Relaxed point defects in LiPd7As2 (I4/mmm)

Each is one defect in a periodic cell, named by the atoms that it adds and removes. Nearby atoms may have rearranged, and its site needn't be the most stable one. Unless it was free, the lattice is the bulk crystal's, which may come from another functional.

One interstitial H atom (As8HLi4Pd28), relaxed in PBEsol with the lattice free:
41
Lattice="-7.9252 -0.0009 0.0059 -7.9261 -7.9485 0.0005 -25.765 -5.957 9.8536" pbc="T T T"
Li -11.904 -7.926 0.014
Li -7.942 -7.872 0.012
Pd -9.926 -5.957 0.017
Pd -5.958 -5.953 0.009
Li -11.906 -3.985 0.017
Li -7.942 -4.038 0.014
Pd -9.864 -1.98 0.019
H -7.941 -1.981 0.016
Pd -6.019 -1.982 0.012
Pd -17.854 -7.939 1.945
Pd -13.876 -7.938 1.926
Pd -15.867 -5.956 1.937
Pd -11.902 -5.956 1.923
Pd -13.875 -3.975 1.932
Pd -9.93 -3.974 1.937
Pd -11.901 -1.983 1.864
Pd -7.942 -1.983 1.971
As -21.773 -9.933 3.341
As -17.881 -9.928 3.35
As -13.88 -5.956 3.341
As -17.851 -5.96 3.354
Pd -23.794 -9.927 4.917
Pd -21.817 -7.941 4.928
Pd -23.794 -5.951 4.947
Pd -19.832 -5.952 4.948
Pd -17.854 -3.968 4.937
Pd -13.89 -3.967 4.93
Pd -27.757 -9.927 4.957
Pd -25.78 -7.941 4.968
As -27.801 -7.935 6.544
As -23.768 -7.939 6.53
As -23.797 -3.959 6.531
As -19.843 -3.962 6.537
Pd -33.707 -11.912 7.948
Pd -31.72 -9.928 7.94
Pd -25.781 -7.935 7.908
Pd -23.792 -5.944 7.942
Pd -29.747 -11.91 7.956
Pd -27.773 -9.929 7.953
Pd -29.746 -7.936 8.021
Pd -27.773 -5.944 7.953
